Relaxed structures: I-42d AgInTe2(001) on P21/c ZrO2(11-1)

2 cells of AgInTe2(001) on 2 of ZrO2(11-1), with [010] along [101]; the film is strained by +4.6% and +0.8% in the plane and −4.0% along its normal. The learned potential PET-MAD placed the film on the substrate, for up to three pairs of terminations. DFT then relaxed up to 6 Å on each side of the interface, with the rest of the substrate held and the rest of the film rigid, and the same atoms of each slab alone.

The interface (14 Ag, 14 In, 96 O, 28 Te and 48 Zr atoms), relaxed in r2SCAN+rVV10:
200
Lattice="6.7735 0 0 -0.2732 13.1328 0 0 0 53.76" pbc="T T F"
O 4.405 2.139 6.58
O 0.881 8.705 6.58
O 1.409 1.271 7.027
O 4.66 7.837 7.027
O 6.147 4.508 7.115
O 2.624 11.074 7.115
O 6.006 0.114 7.508
Zr 6.158 2.23 7.471
O 2.483 6.681 7.508
Zr 2.635 8.797 7.471
O 3.123 4.295 7.728
Zr 4.511 5.889 7.747
O 6.373 10.862 7.728
Zr 0.987 12.456 7.747
Zr 3.013 2.236 8.011
Zr 1.161 5.181 8.026
Zr 6.263 8.803 8.011
Zr 4.411 11.747 8.026
O 3.235 0.074 8.541
O 6.485 6.64 8.541
O 1.008 3.197 8.725
O 4.258 9.763 8.725
O 4.978 2.363 9.077
O 1.455 8.929 9.077
O 4.263 6.176 9.715
O 0.74 12.743 9.715
O 1.466 5.456 10.107
O 4.716 12.023 10.107
O 2.77 2.034 10.302
O 6.02 8.6 10.302
Zr 6.24 6.392 10.646
Zr 2.717 12.959 10.646
O 6.053 4.342 10.795
O 2.53 10.908 10.795
Zr 1.247 3.399 10.883
Zr 4.497 9.965 10.883
Zr 4.729 2.778 11.069
Zr 1.206 9.344 11.069
O 6.696 1.851 11.198
O 3.173 8.418 11.198
Zr 2.964 6.395 11.34
Zr 6.215 12.961 11.34
O 3.222 4.189 11.663
O 6.472 10.755 11.663
O 4.497 0.752 11.845
O 0.974 7.318 11.845
O 4.926 6.53 12.223
O 1.403 13.096 12.223
O 1.028 3.821 12.907
O 4.278 10.387 12.907
O 4.98 3.032 13.285
O 1.457 9.599 13.285
O 2.736 6.17 13.475
O 5.986 12.737 13.475
Zr 2.99 3.955 13.806
Zr 6.24 10.522 13.806
O 2.789 1.919 13.962
O 6.039 8.486 13.962
Zr 4.752 1.017 14.069
Zr 1.229 7.583 14.069
Zr 1.475 0.35 14.228
Zr 4.726 6.917 14.228
O -0.085 6.014 14.335
O 3.165 12.581 14.335
Zr 6.487 3.979 14.491
Zr 2.964 10.545 14.491
O -0.032 1.763 14.822
O 3.218 8.33 14.822
O 4.497 4.901 15.012
O 0.974 11.468 15.012
O 1.676 4.113 15.39
O 4.926 10.679 15.39
O 4.551 1.404 16.074
O 1.028 7.971 16.074
O 1.73 0.616 16.452
O 4.98 7.182 16.452
O 6.259 3.754 16.642
O 2.736 10.32 16.642
Zr 6.514 1.538 16.973
Zr 2.99 8.105 16.973
O 2.789 6.069 17.129
O 6.039 12.636 17.129
Zr 4.752 5.167 17.236
Zr 1.229 11.733 17.236
Zr 1.475 4.5 17.394
Zr 4.726 11.067 17.394
O 3.438 3.598 17.502
O -0.085 10.164 17.502
Zr 3.237 1.562 17.658
Zr 6.487 8.128 17.658
O -0.032 5.913 17.989
O 3.218 12.479 17.989
O 1.247 2.485 18.179
O 4.497 9.051 18.179
O 5.2 1.696 18.557
O 1.676 8.263 18.557
O 4.551 5.554 19.241
O 1.028 12.12 19.241
O 1.728 4.75 19.615
O 4.974 11.356 19.612
O 3.007 1.343 19.805
O 6.253 7.898 19.808
Zr 6.517 5.697 20.127
Zr 2.997 12.248 20.115
O 2.779 10.226 20.243
O 6.311 3.654 20.281
Zr 1.491 2.745 20.424
Zr 4.744 9.316 20.419
Zr 4.987 2.113 20.562
Zr 1.46 8.668 20.578
O 0.178 1.185 20.697
O 3.45 7.747 20.695
Zr 3.223 5.703 20.814
Zr 6.481 12.259 20.81
O -0.04 10.075 21.137
O 3.456 3.472 21.203
O 1.257 6.626 21.321
O 4.759 0.086 21.367
O 5.186 5.8 21.705
O 1.707 12.469 21.713
O 4.497 9.855 22.373
O 1.263 3.184 22.45
O 1.758 8.922 22.735
O 5.244 2.369 22.77
O 2.977 5.468 22.947
O 6.262 12.045 22.918
O 6.312 7.799 23.265
Zr 3.263 3.301 23.404
Zr 6.51 9.847 23.375
Zr 5.084 0.345 23.47
Zr 1.564 6.95 23.514
Zr 4.984 6.259 23.648
O 3.12 1.264 23.66
Zr 1.499 12.776 23.664
O 0.22 5.402 23.904
Zr -0.036 3.362 23.985
Zr 3.287 9.858 24.004
O 3.516 11.998 23.956
O 3.537 7.665 24.188
O 0.255 1.049 24.25
O 4.789 4.281 24.42
O 1.321 10.856 24.363
O 5.168 9.933 24.861
O 1.828 3.373 25.038
Te 1.056 7.7 26.291
Te 5.749 1.282 26.363
Ag 5.248 8.334 26.666
Ag 4.696 11.416 26.73
In 1.67 3.04 27.072
In 2.385 10.089 27.267
Te 3.73 1.564 28.402
Te 0.148 4.933 28.371
Te 0.11 11.335 28.526
Te 3.667 7.961 28.838
In 5.593 3.19 30.13
Ag 1.883 6.174 30.144
In 5.414 9.619 30.151
Ag 1.833 12.8 30.165
Te 0.525 1.473 31.642
Te 3.817 4.756 31.635
Te 0.389 8.04 31.642
Te 3.68 11.323 31.635
Ag 2.182 3.111 33.188
In 5.491 6.394 33.183
Ag 2.046 9.677 33.188
In 5.354 12.96 33.183
Te 3.904 1.475 34.685
Te 0.444 4.745 34.681
Te 3.767 8.041 34.685
Te 0.307 11.312 34.681
Ag 5.556 3.118 36.223
In 2.102 6.395 36.233
Ag 5.419 9.685 36.223
In 1.966 12.962 36.233
Te 0.498 1.473 37.723
Te 3.844 4.757 37.73
Te 0.361 8.04 37.723
Te 3.707 11.323 37.73
In 2.173 3.111 39.271
Ag 5.5 6.394 39.276
In 2.036 9.677 39.271
Ag 5.364 12.96 39.276
Te 3.899 1.462 40.769
Te 0.449 4.758 40.773
Te 3.762 8.028 40.769
Te 0.312 11.324 40.773
Ag 2.017 0.03 42.308
In 5.603 3.101 42.306
Ag 1.881 6.597 42.308
In 5.466 9.667 42.306
Te 3.739 4.758 43.633
Te 3.602 11.324 43.633
Te 0.485 1.604 44.034
Te 0.349 8.171 44.034
In 5.054 0.265 45.113
In 4.917 6.831 45.113
Ag 3.179 2.782 45.37
Ag 3.043 9.348 45.37
Te 3.552 0.915 47.207
Te 3.415 7.482 47.207

The strained slab of I-42d AgInTe2(001) alone (14 Ag, 14 In and 28 Te atoms), relaxed in r2SCAN+rVV10:
56
Lattice="6.7735 0 0 -0.2732 13.1328 0 0 0 35.84" pbc="T T F"
Te 1.124 1.113 6.944
Te 0.988 7.677 6.945
Ag 5.945 0.84 8.711
Ag 5.814 7.394 8.718
In 1.78 2.62 9.016
In 1.645 9.184 9.017
Te 0.393 4.786 10.113
Te 0.258 11.351 10.111
Te 3.948 1.439 10.405
Te 3.814 8.004 10.406
In 5.645 3.175 11.849
Ag 2.031 6.249 11.816
In 5.509 9.743 11.849
Ag 1.893 12.814 11.815
Te 0.59 1.489 13.341
Te 3.881 4.771 13.333
Te 0.453 8.055 13.341
Te 3.745 11.338 13.333
Ag 2.247 3.126 14.886
In 5.556 6.409 14.881
Ag 2.11 9.692 14.886
In 5.419 12.975 14.881
Te 3.969 1.49 16.383
Te 0.508 4.76 16.379
Te 3.832 8.056 16.383
Te 0.372 11.327 16.379
Ag 5.62 3.133 17.921
In 2.167 6.41 17.932
Ag 5.484 9.7 17.921
In 2.03 12.977 17.932
Te 0.563 1.488 19.422
Te 3.909 4.772 19.428
Te 0.426 8.055 19.422
Te 3.772 11.338 19.428
In 2.237 3.126 20.969
Ag 5.565 6.409 20.974
In 2.101 9.692 20.969
Ag 5.429 12.976 20.974
Te 3.964 1.477 22.467
Te 0.513 4.773 22.471
Te 3.827 8.044 22.467
Te 0.377 11.34 22.471
Ag 2.082 0.045 24.006
In 5.668 3.116 24.004
Ag 1.946 6.612 24.006
In 5.531 9.682 24.004
Te 3.804 4.773 25.332
Te 3.667 11.339 25.332
Te 0.55 1.619 25.733
Te 0.413 8.186 25.733
In 5.118 0.28 26.811
In 4.982 6.846 26.811
Ag 3.244 2.797 27.068
Ag 3.108 9.363 27.068
Te 3.617 0.931 28.906
Te 3.48 7.497 28.906
